Relaxed structures from a DFT study of COS adsorbed on TiN(111), with a full layer of NH in the places of the next N

They can include metastable forms and reference structures, such as a clean host or a free molecule. Learned potentials proposed many of the starting structures, and made any amorphous part.

A slab (CH12N48O13STi48), relaxed in vdW-DF2 with the first 48 atoms held:
123
Lattice="10.6041 0 0 -5.3021 9.1834 0 0 0 27.6696" pbc="T T F"
O 1.768 0 5.124
O 7.069 0 5.124
O -0.883 1.531 5.124
O 4.418 1.531 5.124
O 1.768 3.061 5.124
O 7.069 3.061 5.124
O -0.883 4.592 5.124
O 4.418 4.592 5.124
O -3.535 6.122 5.124
O 1.768 6.122 5.124
O -0.883 7.653 5.124
O 4.418 7.653 5.124
Ti 3.534 0 6.098
Ti 8.837 0 6.098
Ti 0.883 1.531 6.098
Ti 6.186 1.531 6.098
Ti -1.768 3.061 6.098
Ti 3.534 3.061 6.098
Ti 0.883 4.592 6.098
Ti 6.186 4.592 6.098
Ti -1.768 6.122 6.098
Ti 3.534 6.122 6.098
Ti -4.418 7.653 6.098
Ti 0.883 7.653 6.098
N 0 0 7.348
N 5.302 0 7.348
N 2.651 1.531 7.348
N 7.953 1.531 7.348
N 0 3.061 7.348
N 5.302 3.061 7.348
N -2.651 4.592 7.348
N 2.651 4.592 7.348
N 0 6.122 7.348
N 5.302 6.122 7.348
N -2.651 7.653 7.348
N 2.651 7.653 7.348
Ti 1.768 0 8.597
Ti 7.069 0 8.597
Ti -0.883 1.531 8.597
Ti 4.418 1.531 8.597
Ti 1.768 3.061 8.597
Ti 7.069 3.061 8.597
Ti -0.883 4.592 8.597
Ti 4.418 4.592 8.597
Ti -3.535 6.122 8.597
Ti 1.768 6.122 8.597
Ti -0.883 7.653 8.597
Ti 4.418 7.653 8.597
N 3.543 0 9.847
N 8.836 0 9.847
N 0.883 1.532 9.846
N 6.187 1.534 9.847
N -1.771 3.071 9.848
N 3.536 3.062 9.848
N -1.766 6.123 9.848
N 3.531 6.114 9.848
N -4.419 7.653 9.846
N 0.886 7.651 9.847
N 0.882 4.591 9.852
N 6.185 4.594 9.852
Ti 0.005 0.003 11.082
Ti 5.324 0.002 11.102
Ti 2.648 1.528 11.095
Ti 7.959 1.543 11.099
Ti -0.009 3.05 11.1
Ti 5.301 3.061 11.101
Ti -2.652 4.607 11.121
Ti 2.65 4.58 11.12
Ti 0 6.126 11.101
Ti 5.292 6.136 11.102
Ti 2.658 7.642 11.099
Ti -2.653 7.657 11.095
N 1.756 0.001 12.335
N 7.078 0.001 12.341
N -0.877 1.526 12.344
N 4.42 1.534 12.341
N -0.881 7.65 12.341
N 4.425 7.659 12.345
N 1.762 3.05 12.352
N 7.07 3.061 12.353
N -0.886 4.592 12.354
N 4.416 4.592 12.355
N -3.54 6.134 12.353
N 1.768 6.122 12.354
Ti 8.79 0.001 13.537
Ti 3.549 0.004 13.583
Ti 6.199 1.542 13.641
Ti 0.919 1.58 13.584
Ti 3.533 3.051 13.65
Ti 8.829 3.066 13.643
Ti 0.871 4.596 13.617
Ti 6.173 4.595 13.616
Ti 3.526 6.123 13.644
Ti -4.385 7.609 13.581
Ti 0.896 7.648 13.639
Ti -1.77 6.141 13.653
N 5.307 0.001 14.684
N 2.653 1.521 14.659
N 7.95 1.535 14.663
N -0.004 3.042 14.695
N 5.298 3.062 14.703
N -2.653 4.598 14.697
N 2.648 4.586 14.698
N -0.004 6.122 14.703
N 5.298 6.141 14.696
N 2.648 7.65 14.664
N -2.649 7.663 14.659
O 0.017 0.001 14.849
H 2.526 1.348 15.67
H 8.103 1.316 15.654
H 0.031 2.987 15.714
H 5.304 3.049 15.722
H 2.634 4.58 15.718
H 7.939 4.593 15.717
H 0.004 6.128 15.722
H 5.334 6.187 15.715
H -2.777 7.834 15.671
H 2.798 7.86 15.657
H -0.046 9.18 15.703
C 10.539 0 16.315
N 9.33 0.001 16.776
S 1.406 -0.001 17.239
H 9.36 0.004 17.794
